Relaxed structures from a DFT study of gaseous MoCl(CO); name: carbonylchloromolybdenum

They can include metastable forms and fragments. An ion may have rearranged or come apart. Learned potentials proposed many of the starting structures.

The neutral form of MoCl(CO) (1 C, 1 Cl, 1 Mo and 1 O atoms, sextet), relaxed in ωB97X-D3(BJ):
4
pbc="F F F"
Mo 0.487 -0.503 0.286
Cl 1.973 -2.039 1.177
C -0.865 0.894 -0.516
O -1.595 1.649 -0.947

The cation of MoCl(CO) (1 C, 1 Cl, 1 Mo and 1 O atoms, charge +1, quintet), relaxed in ωB97X-D3(BJ):
4
pbc="F F F"
Mo 1.321 0.396 0.255
Cl 1.16 -1.719 0.873
C -0.707 0.633 -0.402
O -1.774 0.69 -0.726

The anion of MoCl(CO) (1 C, 1 Cl, 1 Mo and 1 O atoms, charge -1, quintet), relaxed in ωB97X-D3(BJ):
4
pbc="F F F"
Mo 0.428 -0.437 0.25
Cl 2.014 -2.046 1.193
C -0.837 0.851 -0.496
O -1.605 1.632 -0.947
